Relaxed point defects in CdCa2O3 (P-3m1)

Each is one defect in a periodic cell, named by the atoms that it adds and removes. Nearby atoms may have rearranged, and its site needn't be the most stable one. Unless it was free, the lattice is the bulk crystal's, which may come from another functional.

F in place of one O atom (Ca18Cd9FO26, charge +1), loosely relaxed in r2SCAN+rVV10:
54
Lattice="5.0612 -2.9221 -8.1161 0 5.8441 -8.1161 5.0612 2.9221 8.1161" pbc="T T T"
O 5.058 2.932 -12.184
Ca 5.059 -0.971 -10.79
Ca 3.374 1.948 -10.796
Ca 6.747 1.95 -10.8
Ca 1.685 4.87 -10.799
Ca 5.061 4.872 -10.78
Ca 8.435 4.872 -10.797
O 3.362 3.895 -9.466
O 6.752 3.894 -9.464
O 5.058 0.953 -9.424
Cd 5.06 2.93 -8.117
O 3.384 1.918 -6.78
O 6.743 1.916 -6.778
O 1.667 4.893 -6.78
O 5.063 4.872 -6.767
O 8.46 4.894 -6.777
F 5.063 -0.976 -6.636
Ca 3.367 3.894 -5.456
Ca 6.752 3.893 -5.458
Ca 5.061 1.025 -5.409
Ca 1.727 6.794 -5.406
Ca 8.389 6.797 -5.408
O 3.382 -0.001 -4.066
O 6.741 -0.002 -4.068
O 1.686 2.921 -4.059
O 5.06 2.918 -4.075
O 8.435 2.925 -4.061
O 3.37 5.849 -4.076
O 6.753 5.847 -4.075
Ca 3.375 1.952 -2.68
Ca 6.749 1.951 -2.681
Ca 5.062 4.872 -2.698
O 3.385 3.911 -1.381
O 6.729 3.908 -1.381
O 5.056 6.803 -1.38
O 1.661 0.99 -1.309
O 5.057 0.987 -1.349
O 8.453 0.988 -1.307
Cd 1.767 2.969 -0.06
Cd 8.352 2.971 -0.061
Cd 5.061 8.676 -0.058
Cd 3.377 0 -0.003
Cd 6.742 -0.001 -0.002
Cd 5.059 2.929 -0.01
Cd 3.377 5.845 -0.009
Cd 6.743 5.845 -0.01
O 3.346 1.956 1.338
O 6.781 1.956 1.334
O 5.064 4.871 1.331
Ca 5.063 0.984 2.661
Ca 3.378 3.899 2.674
Ca 6.744 3.896 2.673
Ca 5.063 6.816 2.674
O 5.06 2.925 4.059

F in place of one O atom (Ca18Cd9FO26, charge -1), loosely relaxed in r2SCAN+rVV10:
54
Lattice="5.0612 -2.9221 -8.1161 0 5.8441 -8.1161 5.0612 2.9221 8.1161" pbc="T T T"
O 5.061 2.904 -12.155
Ca 5.063 -0.975 -10.803
Ca 5.064 4.869 -10.792
O 5.063 1.064 -9.601
O 3.372 3.892 -9.472
O 6.756 3.891 -9.468
Cd 5.068 -2.769 -8.135
Cd 3.505 -0.075 -8.13
Cd 6.619 -0.083 -8.136
Cd 1.697 2.926 -8.1
Cd 5.06 2.898 -8.129
Cd 8.43 2.924 -8.1
O 5.063 4.869 -6.773
O 3.381 1.959 -6.742
O 6.737 1.959 -6.734
O 1.7 4.871 -6.743
O 8.42 4.872 -6.734
F 5.06 -0.972 -6.1
Ca 5.064 1.075 -5.366
Ca 3.382 3.901 -5.444
Ca 6.744 3.898 -5.45
Ca 1.773 6.768 -5.364
Ca 8.349 6.765 -5.368
O 1.697 2.926 -4.077
O 8.429 2.925 -4.077
O 3.361 0.008 -4.039
O 6.764 0.009 -4.037
O 5.061 2.963 -4.038
O 3.409 5.823 -4.038
O 6.714 5.823 -4.037
Ca 3.382 1.963 -2.674
Ca 6.746 1.961 -2.673
Ca 1.704 4.867 -2.672
Ca 8.424 4.865 -2.674
Ca 3.386 7.779 -2.672
Ca 6.739 7.779 -2.675
Ca 5.063 4.869 -2.622
O 1.771 0.926 -1.491
O 8.357 0.928 -1.488
O 5.064 0.978 -1.355
O 3.359 3.888 -1.316
O 6.762 3.888 -1.317
O 5.061 6.834 -1.316
Cd 3.354 0.009 -0.014
Cd 6.768 0.011 -0.012
Cd 5.062 2.912 0.014
O 3.379 1.933 1.375
O 6.742 1.934 1.376
O 5.059 4.87 1.359
Ca 5.061 0.965 2.671
Ca 3.363 3.888 2.667
Ca 6.759 3.889 2.669
Ca 5.062 6.83 2.668
O 5.062 2.912 4.039

F in place of one O atom (Ca18Cd9FO26, atomic moments summing to 0.7 μB), loosely relaxed in r2SCAN+rVV10:
54
Lattice="5.0612 -2.9221 -8.1161 0 5.8441 -8.1161 5.0612 2.9221 8.1161" pbc="T T T"
O 5.062 2.926 -12.162
Ca 5.064 -0.975 -10.776
Ca 3.376 1.946 -10.783
Ca 6.751 1.947 -10.782
Ca 1.689 4.868 -10.783
Ca 5.064 4.869 -10.766
Ca 8.437 4.87 -10.782
O 5.066 0.976 -9.461
O 3.371 3.89 -9.465
O 6.758 3.891 -9.46
Cd 1.69 2.922 -8.103
Cd 5.059 2.916 -8.104
Cd 8.437 2.921 -8.103
Cd 3.37 5.845 -8.105
Cd 6.753 5.848 -8.103
O 3.381 1.932 -6.739
O 6.742 1.932 -6.739
O 1.674 4.885 -6.741
O 5.063 4.869 -6.745
O 8.445 4.882 -6.738
F 5.062 -0.975 -6.513
Ca 5.062 1.029 -5.387
Ca 3.372 3.895 -5.436
Ca 6.75 3.893 -5.438
Ca 1.735 6.789 -5.386
Ca 8.387 6.788 -5.387
O 5.061 2.923 -4.052
O 3.376 5.843 -4.052
O 6.747 5.843 -4.052
O 3.38 -0.004 -4.047
O 6.744 -0.005 -4.048
O 1.691 2.923 -4.048
O 8.434 2.922 -4.048
Ca 3.378 1.948 -2.666
Ca 6.751 1.946 -2.667
Ca 5.064 4.869 -2.674
O 3.391 3.906 -1.367
O 6.733 3.904 -1.37
O 5.06 6.799 -1.367
O 1.692 0.972 -1.347
O 5.065 0.98 -1.347
O 8.436 0.97 -1.343
Cd 5.063 2.92 0.013
Cd 1.743 2.951 -0.043
Cd 8.379 2.955 -0.041
Cd 5.064 8.703 -0.042
O 6.764 1.949 1.378
O 3.355 1.951 1.375
O 5.058 4.871 1.364
Ca 5.06 0.975 2.68
Ca 3.374 3.896 2.689
Ca 6.748 3.896 2.689
Ca 5.062 6.817 2.69
O 5.062 2.919 4.068

F in place of one O atom (Ca18Cd9FO26, charge +1), relaxed in HSE06:
54
Lattice="5.0612 -2.9221 -8.1161 0 5.8441 -8.1161 5.0612 2.9221 8.1161" pbc="T T T"
O 5.06 2.93 -12.183
Ca 5.06 -0.971 -10.796
Ca 3.375 1.95 -10.801
Ca 6.746 1.95 -10.803
Ca 1.687 4.872 -10.802
Ca 5.06 4.872 -10.788
Ca 8.433 4.873 -10.801
O 3.363 3.896 -9.465
O 6.75 3.895 -9.464
O 5.058 0.949 -9.42
Cd 5.06 2.929 -8.118
O 3.388 1.916 -6.778
O 6.74 1.914 -6.777
O 1.667 4.897 -6.779
O 5.064 4.871 -6.768
O 8.462 4.896 -6.776
F 5.064 -0.974 -6.635
Ca 3.367 3.895 -5.451
Ca 6.753 3.894 -5.453
Ca 5.061 1.029 -5.394
Ca 1.732 6.793 -5.392
Ca 8.388 6.793 -5.394
O 3.38 -0.001 -4.066
O 6.742 -0.001 -4.066
O 1.687 2.924 -4.06
O 5.06 2.918 -4.075
O 8.433 2.925 -4.06
O 3.369 5.848 -4.076
O 6.752 5.848 -4.075
Ca 3.373 1.95 -2.685
Ca 6.749 1.948 -2.685
Ca 5.061 4.872 -2.711
O 3.39 3.912 -1.386
O 6.724 3.91 -1.386
O 5.056 6.798 -1.385
O 1.657 0.992 -1.304
O 5.056 0.985 -1.349
O 8.456 0.991 -1.303
Cd 1.781 2.978 -0.07
Cd 8.339 2.979 -0.07
Cd 5.06 8.659 -0.068
Cd 3.377 0 -0.003
Cd 6.744 0 -0.003
Cd 5.06 2.927 -0.01
Cd 3.376 5.845 -0.009
Cd 6.745 5.845 -0.009
O 3.343 1.956 1.338
O 6.784 1.955 1.337
O 5.065 4.87 1.332
Ca 5.061 0.983 2.664
Ca 3.376 3.899 2.679
Ca 6.746 3.898 2.678
Ca 5.061 6.817 2.679
O 5.06 2.923 4.057

F in place of one O atom (Ca18Cd9FO26, atomic moments summing to 0.6 μB), relaxed in HSE06:
54
Lattice="5.0612 -2.9221 -8.1161 0 5.8441 -8.1161 5.0612 2.9221 8.1161" pbc="T T T"
O 5.062 2.923 -12.16
Ca 5.063 -0.975 -10.783
Ca 3.375 1.946 -10.786
Ca 6.752 1.946 -10.786
Ca 1.687 4.867 -10.786
Ca 5.063 4.869 -10.774
Ca 8.439 4.868 -10.785
O 5.065 0.988 -9.476
O 3.369 3.89 -9.463
O 6.757 3.89 -9.46
Cd 1.691 2.923 -8.102
Cd 5.06 2.914 -8.109
Cd 8.435 2.922 -8.103
O 5.064 4.869 -6.753
O 3.383 1.935 -6.741
O 6.742 1.934 -6.74
O 1.678 4.884 -6.743
O 8.443 4.882 -6.739
F 5.063 -0.975 -6.468
Ca 5.063 1.037 -5.369
Ca 3.374 3.896 -5.433
Ca 6.75 3.894 -5.436
Ca 1.742 6.786 -5.368
Ca 8.381 6.784 -5.37
O 1.693 2.924 -4.051
O 5.062 2.927 -4.05
O 8.432 2.924 -4.051
O 6.744 5.841 -4.05
O 3.377 -0.002 -4.044
O 6.748 -0.002 -4.043
O 3.38 5.84 -4.05
Ca 3.377 1.95 -2.67
Ca 6.751 1.949 -2.67
Ca 5.064 4.869 -2.676
O 1.701 0.967 -1.362
O 8.424 0.964 -1.36
O 3.39 3.906 -1.36
O 6.732 3.905 -1.362
O 5.06 6.798 -1.361
O 5.063 0.982 -1.347
Cd 1.737 2.948 -0.051
Cd 5.064 8.71 -0.051
Cd 3.369 0.002 0.005
Cd 6.754 0.004 0.007
Cd 5.063 2.918 0.013
Cd 8.386 2.951 -0.049
O 3.358 1.949 1.374
O 6.762 1.946 1.376
O 5.059 4.87 1.36
Ca 5.061 0.974 2.682
Ca 3.374 3.895 2.693
Ca 6.749 3.895 2.693
Ca 5.062 6.818 2.693
O 5.062 2.916 4.066

F in place of one O atom (Ca18Cd9FO26, charge -1), relaxed in HSE06:
54
Lattice="5.0612 -2.9221 -8.1161 0 5.8441 -8.1161 5.0612 2.9221 8.1161" pbc="T T T"
O 5.062 2.896 -12.151
Ca 5.063 -0.975 -10.814
Ca 3.365 1.941 -10.792
Ca 5.063 4.869 -10.803
O 5.06 1.073 -9.608
O 3.371 3.892 -9.471
O 6.754 3.892 -9.469
Cd 5.068 -2.764 -8.14
Cd 3.51 -0.079 -8.134
Cd 6.615 -0.085 -8.141
Cd 1.696 2.925 -8.102
Cd 5.061 2.897 -8.132
Cd 8.43 2.925 -8.102
O 5.064 4.868 -6.773
O 3.386 1.957 -6.744
O 6.736 1.958 -6.733
O 1.704 4.873 -6.743
O 8.419 4.874 -6.733
F 5.06 -0.972 -6.052
Ca 5.064 1.076 -5.352
Ca 3.38 3.898 -5.442
Ca 6.747 3.897 -5.447
Ca 1.774 6.768 -5.35
Ca 8.349 6.765 -5.353
O 1.698 2.927 -4.081
O 8.428 2.925 -4.081
O 3.353 0.012 -4.035
O 6.771 0.012 -4.035
O 5.061 2.96 -4.038
O 3.407 5.825 -4.04
O 6.716 5.825 -4.038
Ca 3.378 1.961 -2.675
Ca 6.75 1.959 -2.675
Ca 1.699 4.864 -2.672
Ca 3.385 7.785 -2.672
Ca 6.739 7.783 -2.676
Ca 5.063 4.87 -2.636
O 1.777 0.922 -1.499
O 8.348 0.925 -1.493
O 5.063 0.979 -1.354
O 3.362 3.89 -1.32
O 6.757 3.89 -1.321
O 5.06 6.83 -1.32
Cd 3.354 0.01 -0.019
Cd 6.769 0.011 -0.016
Cd 5.062 2.912 0.013
O 3.379 1.931 1.375
O 6.746 1.932 1.374
O 5.061 4.869 1.359
Ca 5.062 0.969 2.673
Ca 3.362 3.888 2.67
Ca 6.76 3.888 2.671
Ca 5.062 6.831 2.671
O 5.062 2.911 4.036
